Relaxed structures from a DFT study of an adlayer of N(CH3)3 on Al-terminated θ-CuAl2(001)

They can include metastable forms and reference structures, such as a clean host or a free molecule. Learned potentials proposed many of the starting structures, and made any amorphous part.

A slab (Al64C15Cu24H45N5), relaxed in rev-vdW-DF2 with the first 48 atoms held:
153
Lattice="12.0884 0 0 0 12.0884 0 0 0 25" pbc="T T F"
Al 3.979 0.957 6
Al 10.023 0.957 6
Al 0.957 2.065 6
Al 7.001 2.065 6
Al 5.088 3.979 6
Al 11.132 3.979 6
Al 2.065 5.088 6
Al 8.11 5.088 6
Al 3.979 7.001 6
Al 10.023 7.001 6
Al 0.957 8.11 6
Al 7.001 8.11 6
Al 5.088 10.023 6
Al 11.132 10.023 6
Al 2.065 11.132 6
Al 8.11 11.132 6
Cu 0 0 7.218
Cu 6.044 0 7.218
Cu 3.022 3.022 7.218
Cu 9.066 3.022 7.218
Cu 0 6.044 7.218
Cu 6.044 6.044 7.218
Cu 3.022 9.066 7.218
Cu 9.066 9.066 7.218
Al 2.065 0.957 8.435
Al 8.11 0.957 8.435
Al 5.088 2.065 8.435
Al 11.132 2.065 8.435
Al 0.957 3.979 8.435
Al 7.001 3.979 8.435
Al 3.979 5.088 8.435
Al 10.023 5.088 8.435
Al 2.065 7.001 8.435
Al 8.11 7.001 8.435
Al 5.088 8.11 8.435
Al 11.132 8.11 8.435
Al 0.957 10.023 8.435
Al 7.001 10.023 8.435
Al 3.979 11.132 8.435
Al 10.023 11.132 8.435
Cu 0 0 9.653
Cu 6.044 0 9.653
Cu 3.022 3.022 9.653
Cu 9.066 3.022 9.653
Cu 0 6.044 9.653
Cu 6.044 6.044 9.653
Cu 3.022 9.066 9.653
Cu 9.066 9.066 9.653
Al 3.936 0.91 10.769
Al 0.92 2.084 10.785
Al 6.958 2.112 10.768
Al 5.055 4.009 10.835
Al 11.121 3.987 10.835
Al 2.07 5.081 10.788
Al 8.124 5.135 10.768
Al 3.97 6.969 10.782
Al 10.031 7.024 10.809
Al 0.962 8.11 10.818
Al 7.035 8.077 10.841
Al 5.123 9.973 10.77
Al 11.166 10.02 10.796
Al 2.035 11.097 10.841
Al 8.168 11.178 10.774
Al 10.06 1 10.853
Cu 3.01 3.027 12.118
Cu 9.064 3.076 12.125
Cu 12.084 6.049 12.145
Cu 2.992 9.03 12.142
Cu 9.102 9.075 12.132
Cu 6.054 12.081 12.078
Cu 0.004 0.026 12.196
Cu 6.043 6.052 12.202
Al 2.132 0.919 13.018
Al 8.125 0.939 13.009
Al 5.108 2.038 13.022
Al 0.822 3.835 13.013
Al 6.941 3.921 13.004
Al 9.792 5.343 13.005
Al 2.268 6.753 12.999
Al 11.336 8.288 13.026
Al 6.966 10.009 12.989
Al 3.988 11.137 13.023
Al 5.102 8.154 13.05
Al 9.999 11.189 13.074
Al 10.963 2.06 13.373
Al 4.117 4.85 13.424
Al 7.961 7.261 13.447
Al 1.129 10.162 13.404
H 8.721 3.604 15.405
H 3.725 2.296 15.55
H 2.267 3.312 15.529
H 9.755 8.918 15.466
H 8.332 1.882 15.628
H 1.966 8.087 15.597
H 3.373 9.178 15.55
H 8.231 9.834 15.552
N 4.08 4.371 15.745
H 11.013 4.377 15.711
N 1.497 10.138 15.714
N 10.377 2.368 15.794
N 8.033 7.738 15.752
H 3.086 11.521 15.845
H 1.472 0.152 15.944
H 5.845 3.228 15.868
H 6.177 8.725 15.886
H 5.499 11.131 15.92
C 8.964 2.706 15.992
C 3.251 3.18 16.003
H 6.083 4.978 16.039
H 2.436 5.664 15.992
H 9.757 6.54 15.955
H 11.901 8.914 15.997
C 2.393 9.009 16.02
C 8.786 8.986 15.979
H 11.56 10.658 16.032
H 7.017 12.045 15.966
H 10.068 0.315 16.101
H 0.184 3.207 16.17
H 8.221 5.684 16.219
H 4.021 6.447 16.157
H 6.114 6.966 16.162
H 11.747 0.878 16.344
C 11.213 3.465 16.296
C 5.423 4.144 16.307
C 0.188 9.886 16.342
C 2.078 11.379 16.257
C 3.452 5.537 16.391
C 8.754 6.627 16.398
C 6.695 7.877 16.355
C 10.691 1.128 16.506
C 6.109 11.806 16.542
H 5.535 0.664 16.688
H 8.748 2.885 17.067
H 3.129 3.02 17.093
H 2.511 8.893 17.117
H 8.928 9.159 17.064
H 11.005 3.658 17.37
H 5.374 4.047 17.411
H 6.774 8.051 17.446
H 0.282 9.883 17.446
H 2.124 11.335 17.364
H 3.411 5.394 17.49
H 8.839 6.803 17.488
H 10.511 1.23 17.597
N 6.458 11.167 17.8
H 4.674 10.072 17.928
H 8.236 0.162 18.035
C 5.271 10.77 18.535
C 7.321 12.019 18.598
H 4.619 11.638 18.797
H 6.833 0.899 18.87
H 5.557 10.263 19.468
H 7.603 11.506 19.529

A slab (Al64C15Cu24H45N5), relaxed in rev-vdW-DF2 with the first 48 atoms held:
153
Lattice="12.0884 0 0 0 12.0884 0 0 0 25" pbc="T T F"
Al 3.979 0.957 6
Al 10.023 0.957 6
Al 0.957 2.065 6
Al 7.001 2.065 6
Al 5.088 3.979 6
Al 11.132 3.979 6
Al 2.065 5.088 6
Al 8.11 5.088 6
Al 3.979 7.001 6
Al 10.023 7.001 6
Al 0.957 8.11 6
Al 7.001 8.11 6
Al 5.088 10.023 6
Al 11.132 10.023 6
Al 2.065 11.132 6
Al 8.11 11.132 6
Cu 0 0 7.218
Cu 6.044 0 7.218
Cu 3.022 3.022 7.218
Cu 9.066 3.022 7.218
Cu 0 6.044 7.218
Cu 6.044 6.044 7.218
Cu 3.022 9.066 7.218
Cu 9.066 9.066 7.218
Al 2.065 0.957 8.435
Al 8.11 0.957 8.435
Al 5.088 2.065 8.435
Al 11.132 2.065 8.435
Al 0.957 3.979 8.435
Al 7.001 3.979 8.435
Al 3.979 5.088 8.435
Al 10.023 5.088 8.435
Al 2.065 7.001 8.435
Al 8.11 7.001 8.435
Al 5.088 8.11 8.435
Al 11.132 8.11 8.435
Al 0.957 10.023 8.435
Al 7.001 10.023 8.435
Al 3.979 11.132 8.435
Al 10.023 11.132 8.435
Cu 0 0 9.653
Cu 6.044 0 9.653
Cu 3.022 3.022 9.653
Cu 9.066 3.022 9.653
Cu 0 6.044 9.653
Cu 6.044 6.044 9.653
Cu 3.022 9.066 9.653
Cu 9.066 9.066 9.653
Al 3.994 0.946 10.803
Al 10.034 0.943 10.796
Al 7.004 2.08 10.81
Al 11.167 3.927 10.788
Al 5.11 3.967 10.77
Al 2.084 5.074 10.813
Al 8.098 5.072 10.831
Al 3.97 6.966 10.807
Al 9.995 6.982 10.786
Al 0.943 8.123 10.802
Al 6.993 8.142 10.791
Al 5.089 10.046 10.82
Al 11.131 10.037 10.835
Al 2.104 11.144 10.773
Al 8.139 11.156 10.769
Al 0.977 2.03 10.87
Cu 3.027 2.98 12.133
Cu 9.048 3.025 12.147
Cu 0.023 6.021 12.103
Cu 6.072 6.016 12.136
Cu 3.065 9.05 12.14
Cu 9.108 9.111 12.13
Cu 6.03 0.029 12.151
Cu 0.026 12.059 12.166
Al 2.317 0.723 13.029
Al 8.266 0.808 12.99
Al 5.258 2.272 12.992
Al 10.002 5.152 12.995
Al 5.198 8.141 12.998
Al 0.955 9.934 13.016
Al 11.135 2.049 13.114
Al 0.911 3.917 13.09
Al 3.992 5.055 13.108
Al 2.126 6.925 13.071
Al 8.153 7.021 13.061
Al 11.176 8.097 13.055
Al 7.036 10.045 13.051
Al 7.149 4.116 13.398
Al 4.178 10.906 13.415
Al 10.151 11.039 13.39
H 4.541 0.751 15.698
H 9.304 3.408 15.71
N 7.356 4.237 15.664
H 9.24 5.191 15.74
H 0.067 6.206 15.655
H 10.005 8.78 15.688
H 8.487 9.715 15.71
N 4.32 10.742 15.668
N 10.252 10.878 15.653
H 0.124 11.649 15.706
H 6.071 11.919 15.686
H 7.219 2.136 15.837
H 2.577 3.298 15.812
H 5.604 5.417 15.791
H 7.133 6.337 15.753
H 6.026 9.502 15.828
H 0.009 9.857 15.832
H 2.436 11.675 15.813
H 8.572 0.05 15.892
H 10.144 0.888 15.899
H 5.662 2.999 15.921
H 4.468 8.642 15.862
H 2.398 9.886 15.874
H 0.416 2.382 16.137
C 8.763 4.275 16.116
C 9.517 9.676 16.097
C 11.646 10.812 16.139
C 5.052 11.951 16.099
C 6.715 3.032 16.23
C 6.644 5.436 16.153
H 2.35 6.794 16.157
C 4.996 9.544 16.204
C 2.944 10.782 16.204
C 9.613 12.074 16.237
C 11.874 6.463 16.688
H 10.835 6.829 16.68
C 2.778 3.248 16.894
H 3.332 2.3 17.102
C 0.598 2.303 17.221
H 3.433 4.092 17.164
H 8.812 4.261 17.223
C 2.054 7.069 17.183
N 0.667 7.51 17.198
H 9.501 9.621 17.203
H 11.669 10.88 17.244
H 5.088 12.009 17.204
H 6.785 3.047 17.335
H 6.653 5.465 17.26
H 11.925 5.533 17.299
H 4.997 9.574 17.312
H 2.964 10.816 17.311
H 9.643 12.017 17.343
H 0.972 1.273 17.441
H 2.706 7.884 17.533
N 1.535 3.33 17.642
H 11.726 2.433 17.747
H 2.221 6.182 17.837
C 0.27 7.922 18.532
H 11.317 8.278 18.521
H 0.915 8.745 18.878
C 1.773 3.277 19.071
H 0.341 7.093 19.276
H 2.238 2.313 19.391
H 2.446 4.095 19.37
H 0.824 3.394 19.615

A slab (Al64C15Cu24H45N5), relaxed in rev-vdW-DF2 with the first 48 atoms held:
153
Lattice="12.0884 0 0 0 12.0884 0 0 0 25" pbc="T T F"
Al 3.979 0.957 6
Al 10.023 0.957 6
Al 0.957 2.065 6
Al 7.001 2.065 6
Al 5.088 3.979 6
Al 11.132 3.979 6
Al 2.065 5.088 6
Al 8.11 5.088 6
Al 3.979 7.001 6
Al 10.023 7.001 6
Al 0.957 8.11 6
Al 7.001 8.11 6
Al 5.088 10.023 6
Al 11.132 10.023 6
Al 2.065 11.132 6
Al 8.11 11.132 6
Cu 0 0 7.218
Cu 6.044 0 7.218
Cu 3.022 3.022 7.218
Cu 9.066 3.022 7.218
Cu 0 6.044 7.218
Cu 6.044 6.044 7.218
Cu 3.022 9.066 7.218
Cu 9.066 9.066 7.218
Al 2.065 0.957 8.435
Al 8.11 0.957 8.435
Al 5.088 2.065 8.435
Al 11.132 2.065 8.435
Al 0.957 3.979 8.435
Al 7.001 3.979 8.435
Al 3.979 5.088 8.435
Al 10.023 5.088 8.435
Al 2.065 7.001 8.435
Al 8.11 7.001 8.435
Al 5.088 8.11 8.435
Al 11.132 8.11 8.435
Al 0.957 10.023 8.435
Al 7.001 10.023 8.435
Al 3.979 11.132 8.435
Al 10.023 11.132 8.435
Cu 0 0 9.653
Cu 6.044 0 9.653
Cu 3.022 3.022 9.653
Cu 9.066 3.022 9.653
Cu 0 6.044 9.653
Cu 6.044 6.044 9.653
Cu 3.022 9.066 9.653
Cu 9.066 9.066 9.653
Al 3.925 0.918 10.782
Al 0.935 2.061 10.794
Al 6.962 2.102 10.776
Al 5.057 3.998 10.828
Al 11.142 3.956 10.764
Al 2.077 5.08 10.812
Al 8.138 5.109 10.791
Al 3.969 6.974 10.773
Al 10.047 6.996 10.839
Al 0.975 8.116 10.805
Al 7.008 8.114 10.816
Al 5.114 9.997 10.791
Al 11.166 10.016 10.782
Al 8.145 11.152 10.792
Al 10.049 0.968 10.851
Al 2.024 11.103 10.854
Cu 9.062 3.013 12.113
Cu 6.026 6.037 12.134
Cu 0.044 6.052 12.135
Cu 9.105 9.032 12.125
Cu 3.021 9.055 12.132
Cu 6.04 12.071 12.094
Cu 12.071 0.011 12.23
Cu 2.996 3.054 12.162
Al 8.105 0.907 13.024
Al 5.118 2.072 13.007
Al 0.733 3.784 12.992
Al 6.97 3.945 13.033
Al 2.286 6.81 12.994
Al 5.159 8.164 13.038
Al 11.364 8.309 13.002
Al 3.959 11.175 13.029
Al 2.095 0.953 13.081
Al 10.041 5.089 13.071
Al 8.165 6.921 13.066
Al 7.032 10.014 13.108
Al 9.963 11.125 13.067
Al 10.89 1.971 13.439
Al 4.145 4.926 13.403
Al 1.168 10.152 13.436
H 8.45 2.549 15.532
H 2.467 8.162 15.529
H 9.672 7.9 15.607
H 3.588 9.547 15.564
H 5.95 11.935 15.629
N 10.496 2.054 15.713
H 9.539 3.955 15.66
N 4.238 4.776 15.671
H 4.539 6.868 15.72
N 1.538 10.047 15.729
H 4.329 2.67 15.845
H 2.3 3.953 15.801
H 2.352 5.733 15.752
H 6.031 5.892 15.793
H 9.273 0.33 15.91
H 5.908 3.496 15.868
H 11.876 3.632 15.945
H 0.144 8.478 15.923
H 2.762 11.757 15.911
H 11.022 0.026 15.972
C 9.352 2.936 16.027
C 2.666 9.136 16.002
H 0.497 2.008 16.065
C 4.99 5.958 16.142
H 11.534 10.097 16.096
H 1.02 12.056 16.104
C 4.867 3.556 16.214
C 2.845 4.839 16.16
C 10.23 0.717 16.284
C 11.712 2.618 16.333
H 8.034 7.959 16.288
C 0.32 9.478 16.339
C 1.832 11.357 16.337
H 11.237 6.26 16.371
H 6.048 9.669 16.43
C 9.095 7.812 16.54
C 6.155 0.211 16.648
H 6.723 1.15 16.566
H 5.178 0.44 17.143
H 9.191 2.972 17.123
N 9.297 6.497 17.127
H 2.798 9.004 17.094
H 4.968 6.012 17.248
H 9.405 8.637 17.228
H 4.837 3.571 17.321
H 2.828 4.867 17.267
C 10.707 6.227 17.337
H 10.2 0.77 17.39
H 11.602 2.648 17.435
H 0.436 9.412 17.438
H 1.931 11.26 17.436
N 6.926 11.316 17.39
C 6.221 10.047 17.451
H 10.836 5.225 17.773
H 11.186 6.963 18.027
H 6.825 9.309 18
H 5.233 10.139 17.965
H 7.464 6.508 18.144
C 8.532 6.34 18.349
H 7.814 0.657 18.644
H 8.653 5.319 18.743
C 7.255 11.8 18.719
H 8.845 7.056 19.147
H 7.883 11.064 19.242
H 6.347 11.987 19.342

A slab (Al64C15Cu24H45N5), relaxed in rev-vdW-DF2 with the first 48 atoms held:
153
Lattice="12.0884 0 0 0 12.0884 0 0 0 25" pbc="T T F"
Al 3.979 0.957 6
Al 10.023 0.957 6
Al 0.957 2.065 6
Al 7.001 2.065 6
Al 5.088 3.979 6
Al 11.132 3.979 6
Al 2.065 5.088 6
Al 8.11 5.088 6
Al 3.979 7.001 6
Al 10.023 7.001 6
Al 0.957 8.11 6
Al 7.001 8.11 6
Al 5.088 10.023 6
Al 11.132 10.023 6
Al 2.065 11.132 6
Al 8.11 11.132 6
Cu 0 0 7.218
Cu 6.044 0 7.218
Cu 3.022 3.022 7.218
Cu 9.066 3.022 7.218
Cu 0 6.044 7.218
Cu 6.044 6.044 7.218
Cu 3.022 9.066 7.218
Cu 9.066 9.066 7.218
Al 2.065 0.957 8.435
Al 8.11 0.957 8.435
Al 5.088 2.065 8.435
Al 11.132 2.065 8.435
Al 0.957 3.979 8.435
Al 7.001 3.979 8.435
Al 3.979 5.088 8.435
Al 10.023 5.088 8.435
Al 2.065 7.001 8.435
Al 8.11 7.001 8.435
Al 5.088 8.11 8.435
Al 11.132 8.11 8.435
Al 0.957 10.023 8.435
Al 7.001 10.023 8.435
Al 3.979 11.132 8.435
Al 10.023 11.132 8.435
Cu 0 0 9.653
Cu 6.044 0 9.653
Cu 3.022 3.022 9.653
Cu 9.066 3.022 9.653
Cu 0 6.044 9.653
Cu 6.044 6.044 9.653
Cu 3.022 9.066 9.653
Cu 9.066 9.066 9.653
Al 3.967 0.934 10.771
Al 10.046 0.955 10.82
Al 0.946 2.05 10.802
Al 6.966 2.075 10.807
Al 11.144 3.941 10.773
Al 5.074 3.96 10.813
Al 8.123 5.101 10.802
Al 3.927 6.965 10.788
Al 10.037 7.001 10.835
Al 0.943 8.099 10.797
Al 6.982 8.137 10.786
Al 5.073 10.035 10.831
Al 11.156 9.993 10.769
Al 2.079 11.128 10.81
Al 8.143 11.14 10.791
Al 2.03 5.067 10.87
Cu 2.98 3.017 12.133
Cu 9.05 2.979 12.14
Cu 6.021 6.021 12.103
Cu 9.111 9.024 12.13
Cu 3.025 9.084 12.147
Cu 6.016 12.061 12.137
Cu 0.029 0.015 12.151
Cu 12.06 6.018 12.167
Al 2.271 0.786 12.992
Al 8.142 0.845 12.998
Al 0.723 3.726 13.028
Al 9.935 5.089 13.016
Al 5.152 8.131 12.993
Al 0.808 9.867 12.99
Al 5.056 2.053 13.107
Al 6.925 3.919 13.072
Al 3.92 5.13 13.093
Al 2.052 6.994 13.113
Al 8.097 6.956 13.056
Al 7.022 9.981 13.062
Al 10.045 11.095 13.053
Al 10.905 1.865 13.415
Al 11.04 7.981 13.39
Al 4.115 10.984 13.397
H 0.75 1.494 15.701
N 10.742 1.724 15.669
H 11.65 5.917 15.706
H 6.241 6.02 15.669
N 10.88 7.878 15.654
H 8.782 8.128 15.687
H 3.406 8.826 15.704
H 5.189 8.891 15.735
H 9.72 9.644 15.713
N 4.233 10.774 15.662
H 11.912 12.056 15.687
H 9.493 0.024 15.829
H 5.413 0.438 15.791
H 3.271 3.38 15.826
H 11.686 3.603 15.814
H 9.858 6.034 15.83
H 2.133 10.909 15.834
H 6.333 10.998 15.754
H 2.993 0.378 15.921
H 8.641 1.587 15.865
H 9.897 3.65 15.872
H 0.89 7.984 15.898
H 0.053 9.557 15.892
C 11.947 0.987 16.1
H 2.321 5.532 16.118
C 10.812 6.483 16.138
C 9.678 8.614 16.098
C 4.273 9.367 16.112
C 9.541 1.055 16.206
C 10.79 3.1 16.204
H 6.857 3.745 16.164
C 12.077 8.516 16.238
C 3.027 11.412 16.228
C 5.432 11.487 16.153
C 6.472 6.297 16.71
H 6.82 7.342 16.719
C 3.259 3.211 16.915
H 12.005 0.95 17.205
H 2.331 2.644 17.171
H 4.125 2.581 17.176
C 7.108 4.035 17.198
C 2.28 5.381 17.209
N 7.522 5.43 17.234
H 10.878 6.46 17.243
H 9.623 8.629 17.204
H 4.258 9.316 17.219
H 9.571 1.054 17.314
H 10.822 3.08 17.311
H 5.53 6.226 17.3
H 12.02 8.485 17.343
H 3.042 11.342 17.333
H 5.46 11.477 17.26
H 1.265 4.995 17.474
H 7.928 3.395 17.557
N 3.338 4.477 17.622
H 2.409 6.358 17.702
H 6.213 3.844 17.833
C 7.902 5.823 18.579
H 8.242 6.87 18.582
H 8.728 5.189 18.937
C 3.339 4.282 19.059
H 4.179 3.634 19.35
H 7.059 5.734 19.306
H 2.395 3.808 19.425
H 3.455 5.249 19.57

A slab (Al64C15Cu24H45N5), relaxed in rev-vdW-DF2 with the first 48 atoms held:
153
Lattice="12.0884 0 0 0 12.0884 0 0 0 25" pbc="T T F"
Al 3.979 0.957 6
Al 10.023 0.957 6
Al 0.957 2.065 6
Al 7.001 2.065 6
Al 5.088 3.979 6
Al 11.132 3.979 6
Al 2.065 5.088 6
Al 8.11 5.088 6
Al 3.979 7.001 6
Al 10.023 7.001 6
Al 0.957 8.11 6
Al 7.001 8.11 6
Al 5.088 10.023 6
Al 11.132 10.023 6
Al 2.065 11.132 6
Al 8.11 11.132 6
Cu 0 0 7.218
Cu 6.044 0 7.218
Cu 3.022 3.022 7.218
Cu 9.066 3.022 7.218
Cu 0 6.044 7.218
Cu 6.044 6.044 7.218
Cu 3.022 9.066 7.218
Cu 9.066 9.066 7.218
Al 2.065 0.957 8.435
Al 8.11 0.957 8.435
Al 5.088 2.065 8.435
Al 11.132 2.065 8.435
Al 0.957 3.979 8.435
Al 7.001 3.979 8.435
Al 3.979 5.088 8.435
Al 10.023 5.088 8.435
Al 2.065 7.001 8.435
Al 8.11 7.001 8.435
Al 5.088 8.11 8.435
Al 11.132 8.11 8.435
Al 0.957 10.023 8.435
Al 7.001 10.023 8.435
Al 3.979 11.132 8.435
Al 10.023 11.132 8.435
Cu 0 0 9.653
Cu 6.044 0 9.653
Cu 3.022 3.022 9.653
Cu 9.066 3.022 9.653
Cu 0 6.044 9.653
Cu 6.044 6.044 9.653
Cu 3.022 9.066 9.653
Cu 9.066 9.066 9.653
Al 10.018 0.92 10.759
Al 3.996 0.963 10.81
Al 0.966 2.068 10.808
Al 7.013 2.07 10.843
Al 5.119 3.971 10.794
Al 11.159 3.95 10.785
Al 2.101 5.124 10.791
Al 9.972 6.98 10.797
Al 0.922 8.14 10.778
Al 7 8.085 10.824
Al 5.118 9.986 10.769
Al 11.105 10.037 10.826
Al 8.121 11.116 10.789
Al 2.104 11.164 10.786
Al 8.068 5.061 10.866
Al 4.015 7.015 10.86
Cu 6.098 0.003 12.127
Cu 3.027 3.021 12.102
Cu 9.077 2.984 12.137
Cu 12.078 6.041 12.096
Cu 3.058 9.063 12.126
Cu 0.018 12.076 12.128
Cu 6.047 6.02 12.233
Cu 9.058 9.107 12.168
Al 8.382 0.688 12.97
Al 11.219 2.108 13.022
Al 5.178 2.189 13.014
Al 9.971 5.147 12.993
Al 2.058 6.976 13.047
Al 6.814 9.86 13.008
Al 0.942 9.954 12.99
Al 3.968 11.203 13.017
Al 2.097 0.947 13.114
Al 0.96 3.981 13.083
Al 3.917 5.095 13.071
Al 11.146 8.107 13.065
Al 8.116 7.018 13.162
Al 7.132 3.931 13.366
Al 4.923 8.011 13.425
Al 10.298 10.958 13.434
H 7.755 1.521 15.503
H 9.58 3.194 15.501
H 2.723 9.17 15.543
H 9.879 0.897 15.626
H 3.328 2.744 15.579
H 11.491 5.86 15.637
H 4.159 10.229 15.612
N 7.515 3.617 15.659
N 4.569 8.158 15.734
H 8.39 11.044 15.74
N 10.499 10.969 15.66
H 11.646 0.658 15.793
H 6.083 2.065 15.774
H 9.177 4.901 15.803
H 9.088 9.402 15.814
H 2.932 6.843 15.897
H 0.475 10.574 15.851
C 7.132 2.248 16.048
H 5.591 4.355 16.032
H 6.893 5.586 16.03
H 4.516 6.066 16.045
H 11.525 9.123 15.96
C 3.703 9.316 16.021
H 6.305 9.328 15.966
C 10.658 0.284 16.099
C 8.91 3.866 16.056
H 6.578 7.579 16.094
H 3.674 0.481 16.235
H 1.927 3.647 16.192
C 11.61 10.181 16.235
C 9.21 10.439 16.157
C 6.625 4.566 16.338
C 3.941 6.957 16.315
H 0.988 5.769 16.432
C 5.886 8.39 16.358
C 2.706 2.921 16.47
C 11.993 5.801 16.616
H 9.714 7.11 16.655
N 2.092 1.677 16.903
H 7.265 2.11 17.139
H 9.039 3.707 17.146
H 11.697 4.844 17.11
H 3.572 9.433 17.116
H 10.566 0.348 17.2
C 3.095 0.658 17.155
H 3.344 3.375 17.27
H 11.597 10.268 17.34
H 9.18 10.478 17.262
H 6.707 4.475 17.44
H 3.883 7.048 17.418
N 11.662 6.966 17.421
H 2.604 11.804 17.442
H 5.785 8.454 17.459
C 10.228 7.071 17.63
H 0.444 2.608 17.809
H 3.8 0.945 17.973
C 1.239 1.888 18.058
H 9.816 6.208 18.206
H 9.996 7.992 18.186
H 0.77 0.939 18.358
H 1.379 6.934 18.487
C 0.296 6.967 18.679
H 1.802 2.287 18.936
H 0.07 7.886 19.242
H 0.034 6.095 19.325

A slab (Al64C15Cu24H45N5), relaxed in rev-vdW-DF2 with the first 48 atoms held:
153
Lattice="12.0884 0 0 0 12.0884 0 0 0 25" pbc="T T F"
Al 3.979 0.957 6
Al 10.023 0.957 6
Al 0.957 2.065 6
Al 7.001 2.065 6
Al 5.088 3.979 6
Al 11.132 3.979 6
Al 2.065 5.088 6
Al 8.11 5.088 6
Al 3.979 7.001 6
Al 10.023 7.001 6
Al 0.957 8.11 6
Al 7.001 8.11 6
Al 5.088 10.023 6
Al 11.132 10.023 6
Al 2.065 11.132 6
Al 8.11 11.132 6
Cu 0 0 7.218
Cu 6.044 0 7.218
Cu 3.022 3.022 7.218
Cu 9.066 3.022 7.218
Cu 0 6.044 7.218
Cu 6.044 6.044 7.218
Cu 3.022 9.066 7.218
Cu 9.066 9.066 7.218
Al 2.065 0.957 8.435
Al 8.11 0.957 8.435
Al 5.088 2.065 8.435
Al 11.132 2.065 8.435
Al 0.957 3.979 8.435
Al 7.001 3.979 8.435
Al 3.979 5.088 8.435
Al 10.023 5.088 8.435
Al 2.065 7.001 8.435
Al 8.11 7.001 8.435
Al 5.088 8.11 8.435
Al 11.132 8.11 8.435
Al 0.957 10.023 8.435
Al 7.001 10.023 8.435
Al 3.979 11.132 8.435
Al 10.023 11.132 8.435
Cu 0 0 9.653
Cu 6.044 0 9.653
Cu 3.022 3.022 9.653
Cu 9.066 3.022 9.653
Cu 0 6.044 9.653
Cu 6.044 6.044 9.653
Cu 3.022 9.066 9.653
Cu 9.066 9.066 9.653
Al 10.017 0.919 10.772
Al 4.001 0.966 10.831
Al 0.972 2.059 10.821
Al 7.018 2.072 10.83
Al 11.166 3.94 10.784
Al 5.122 3.974 10.785
Al 2.103 5.115 10.791
Al 9.968 6.967 10.782
Al 0.917 8.14 10.767
Al 6.99 8.097 10.816
Al 5.113 9.994 10.768
Al 11.097 10.04 10.824
Al 8.116 11.12 10.803
Al 2.105 11.166 10.788
Al 8.069 5.054 10.861
Al 4.014 7.013 10.853
Cu 6.089 0.016 12.132
Cu 3.042 3.014 12.117
Cu 9.086 2.981 12.131
Cu 12.084 6.033 12.091
Cu 3.05 9.061 12.119
Cu 0.01 12.062 12.136
Cu 6.047 6.036 12.229
Cu 9.043 9.103 12.16
Al 8.353 0.711 13.001
Al 11.219 2.085 13.043
Al 5.244 2.246 13.013
Al 9.993 5.133 12.996
Al 2.069 6.961 13.02
Al 11.143 8.107 13.023
Al 0.928 9.939 12.974
Al 6.798 9.861 13.019
Al 3.98 11.179 13.037
Al 2.11 0.928 13.117
Al 0.96 3.975 13.091
Al 3.932 5.091 13.072
Al 8.139 6.997 13.115
Al 7.199 4.007 13.401
Al 4.893 8.008 13.432
Al 10.255 10.955 13.441
H 9.417 2.636 15.39
H 2.639 9.101 15.525
H 7.146 1.721 15.649
H 4.053 10.181 15.646
H 2.801 3.272 15.744
N 7.665 3.771 15.689
H 9.691 4.374 15.655
N 4.496 8.11 15.725
H 9.809 8.778 15.724
N 10.454 10.795 15.683
H 0.023 9.489 15.777
H 8.502 9.997 15.756
H 0.431 11.234 15.801
H 9.041 0.255 15.932
H 10.746 0.785 15.912
H 11.027 6.342 15.869
H 2.874 6.76 15.882
H 0.514 7.151 15.899
H 5.798 2.825 15.997
C 9.088 3.509 15.968
H 7.869 5.836 16.008
H 4.468 6.006 15.971
C 3.606 9.249 16.026
H 6.207 9.308 15.996
H 0.516 2.629 16.105
H 6.509 7.561 16.086
C 9.506 9.752 16.134
C 6.862 2.638 16.188
H 6.203 5.203 16.151
C 11.814 10.472 16.166
C 10.057 0.004 16.266
C 3.889 6.885 16.281
C 7.256 5.001 16.38
C 5.804 8.354 16.364
C 11.922 6.514 16.489
H 0.343 5.539 16.667
C 2.992 3.159 16.823
H 3.381 2.126 16.994
H 9.243 3.331 17.051
H 3.777 3.873 17.118
H 3.456 9.341 17.12
C 0.706 2.533 17.187
H 9.496 9.692 17.238
H 7.03 2.5 17.275
H 11.828 10.446 17.272
H 0.945 1.463 17.403
H 3.85 6.939 17.387
H 10.093 12.041 17.371
H 7.38 4.903 17.477
H 5.695 8.392 17.465
N 1.781 3.428 17.581
H 11.872 2.795 17.73
N 11.55 7.191 17.727
H 9.673 6.268 17.852
H 1.321 8.128 17.968
C 10.572 6.415 18.469
C 0.634 7.481 18.535
H 10.953 5.408 18.764
H 1.193 6.561 18.827
C 2.024 3.366 19.011
H 2.353 2.353 19.345
H 2.807 4.087 19.289
H 10.282 6.952 19.385
H 0.337 8.012 19.452
H 1.105 3.624 19.559
